Relaxed surfaces of AgSbS (Pnma)

Miller indices refer to the conventional cell with roughly a = 12.6 Å, b = 4.3 Å, c = 6.2 Å. A slab's termination, or an adsorbate's site, needn't be the most stable one. Unless it was free, the lattice is the bulk crystal's, which may come from another functional.

A (100) slab (4 Ag, 4 S and 4 Sb atoms), relaxed in RPBE:
12
Lattice="4.3564 0 0 0 6.3411 0 0 0 25.2903" pbc="T T F"
S 1.089 1.247 7.326
Ag 3.267 0.047 7.654
Sb 3.267 4.084 9.293
Sb 1.089 2.129 9.621
S 3.267 5.035 11.567
Ag 1.089 0.138 11.752
Ag 3.267 3.309 13.538
S 1.089 1.865 13.723
Sb 3.267 5.299 15.67
Sb 1.089 0.913 15.998
Ag 1.089 3.218 17.636
S 3.267 4.417 17.964

A (100) slab with N added as an adsorbate (8 Ag, 1 N, 8 S and 8 Sb atoms, net moment 1 μB), relaxed in RPBE with the first 16 atoms held:
25
Lattice="4.3564 6.3411 0 -4.3564 6.3411 0 0 0 25.2903" pbc="T T F"
S -3.267 7.588 6.076
S 1.089 7.588 6.076
Ag -1.089 6.388 6.404
Ag 3.267 6.388 6.404
Sb -1.089 4.084 8.043
Sb -1.089 10.425 8.043
Sb 1.089 2.129 8.371
Sb 1.089 8.47 8.371
S -1.089 5.035 10.317
S 3.267 5.035 10.317
Ag -3.267 6.479 10.502
Ag 1.089 6.479 10.502
Ag -1.089 3.309 12.288
Ag -1.089 9.65 12.288
S 1.089 1.865 12.473
S 1.089 8.206 12.473
Sb -0.199 5.167 14.618
Sb 2.753 4.588 14.72
Sb -3.554 7.101 14.686
N 3.142 6.639 14.756
Sb 1.361 7.714 14.866
Ag 1.026 2.693 16.666
Ag 1.237 10.178 16.677
S -0.786 4.477 16.925
S -1.178 10.355 17.082

A (100) slab with N added as an adsorbate (8 Ag, 1 N, 8 S and 8 Sb atoms), relaxed in RPBE with the first 16 atoms held:
25
Lattice="4.3564 6.3411 0 -4.3564 6.3411 0 0 0 25.2903" pbc="T T F"
S -3.267 7.588 6.076
S 1.089 7.588 6.076
Ag -1.089 6.388 6.404
Ag 3.267 6.388 6.404
Sb -1.089 4.084 8.043
Sb -1.089 10.425 8.043
Sb 1.089 2.129 8.371
Sb 1.089 8.47 8.371
S -1.089 5.035 10.317
S 3.267 5.035 10.317
Ag -3.267 6.479 10.502
Ag 1.089 6.479 10.502
Ag -1.089 3.309 12.288
Ag -1.089 9.65 12.288
S 1.089 1.865 12.473
S 1.089 8.206 12.473
Sb -1.301 5.313 14.287
Sb 0.924 7.103 14.697
Sb 3.249 5.246 14.888
Sb -2.942 7.741 14.925
N -0.161 0.481 15.639
Ag 0.795 9.294 16.399
S -1.509 4.436 16.575
Ag 0.754 3.676 16.781
S -1.282 10.523 17.137

A (100) slab with N added as an adsorbate (8 Ag, 1 N, 8 S and 8 Sb atoms), relaxed in RPBE with the first 16 atoms held:
25
Lattice="4.3564 6.3411 0 -4.3564 6.3411 0 0 0 25.2903" pbc="T T F"
S -3.267 7.588 6.076
S 1.089 7.588 6.076
Ag -1.089 6.388 6.404
Ag 3.267 6.388 6.404
Sb -1.089 4.084 8.043
Sb -1.089 10.425 8.043
Sb 1.089 2.129 8.371
Sb 1.089 8.47 8.371
S -1.089 5.035 10.317
S 3.267 5.035 10.317
Ag -3.267 6.479 10.502
Ag 1.089 6.479 10.502
Ag -1.089 3.309 12.288
Ag -1.089 9.65 12.288
S 1.089 1.865 12.473
S 1.089 8.206 12.473
Sb -0.896 5.464 14.444
N 0.334 11.663 14.422
Sb 2.745 4.932 14.605
Sb -3.212 7.128 14.713
Sb 1.168 7.478 14.855
Ag 0.935 9.963 16.375
Ag 0.695 2.859 16.487
S -1.145 4.514 16.709
S -1.456 10.357 16.889

A (100) slab with N added as an adsorbate (8 Ag, 1 N, 8 S and 8 Sb atoms, net moment 1 μB), relaxed in RPBE with the first 16 atoms held:
25
Lattice="4.3564 6.3411 0 -4.3564 6.3411 0 0 0 25.2903" pbc="T T F"
S -3.267 7.588 6.076
S 1.089 7.588 6.076
Ag -1.089 6.388 6.404
Ag 3.267 6.388 6.404
Sb -1.089 4.084 8.043
Sb -1.089 10.425 8.043
Sb 1.089 2.129 8.371
Sb 1.089 8.47 8.371
S -1.089 5.035 10.317
S 3.267 5.035 10.317
Ag -3.267 6.479 10.502
Ag 1.089 6.479 10.502
Ag -1.089 3.309 12.288
Ag -1.089 9.65 12.288
S 1.089 1.865 12.473
S 1.089 8.206 12.473
Sb 3.152 5.275 14.416
Sb -1.139 5.285 14.485
Sb -3.37 7.205 14.728
Sb 0.986 7.248 14.735
N -0.469 4.959 16.445
Ag 1.313 2.923 16.544
Ag 1.038 9.451 16.559
S -1.063 10.768 16.722
S -1.05 3.694 17.366

A (100) slab with N added as an adsorbate (8 Ag, 1 N, 8 S and 8 Sb atoms, net moment 1 μB), relaxed in RPBE with the first 16 atoms held:
25
Lattice="4.3564 6.3411 0 -4.3564 6.3411 0 0 0 25.2903" pbc="T T F"
S -3.267 7.588 6.076
S 1.089 7.588 6.076
Ag -1.089 6.388 6.404
Ag 3.267 6.388 6.404
Sb -1.089 4.084 8.043
Sb -1.089 10.425 8.043
Sb 1.089 2.129 8.371
Sb 1.089 8.47 8.371
S -1.089 5.035 10.317
S 3.267 5.035 10.317
Ag -3.267 6.479 10.502
Ag 1.089 6.479 10.502
Ag -1.089 3.309 12.288
Ag -1.089 9.65 12.288
S 1.089 1.865 12.473
S 1.089 8.206 12.473
Sb -1.08 5.295 14.424
Sb 3.221 5.154 14.573
Sb -3.333 7.161 14.708
Sb 1.156 7.186 14.713
Ag 0.858 3.021 16.34
Ag 1.521 9.147 16.634
S -1.067 4.561 16.766
S -1.39 10.626 17.308
N -0.3 9.631 17.776

A (100) slab (8 Ag, 8 S and 8 Sb atoms), relaxed in RPBE with the first 16 atoms held:
24
Lattice="4.3564 6.3411 0 -4.3564 6.3411 0 0 0 25.2903" pbc="T T F"
S -3.267 7.588 6.076
S 1.089 7.588 6.076
Ag -1.089 6.388 6.404
Ag 3.267 6.388 6.404
Sb -1.089 4.084 8.043
Sb -1.089 10.425 8.043
Sb 1.089 2.129 8.371
Sb 1.089 8.47 8.371
S -1.089 5.035 10.317
S 3.267 5.035 10.317
Ag -3.267 6.479 10.502
Ag 1.089 6.479 10.502
Ag -1.089 3.309 12.288
Ag -1.089 9.65 12.288
S 1.089 1.865 12.473
S 1.089 8.206 12.473
Sb -1.095 5.3 14.416
Sb 3.26 5.3 14.416
Sb -3.273 7.254 14.746
Sb 1.083 7.255 14.748
Ag 1.088 3.216 16.372
Ag 1.086 9.567 16.376
S -1.09 4.417 16.71
S -1.095 10.759 16.71
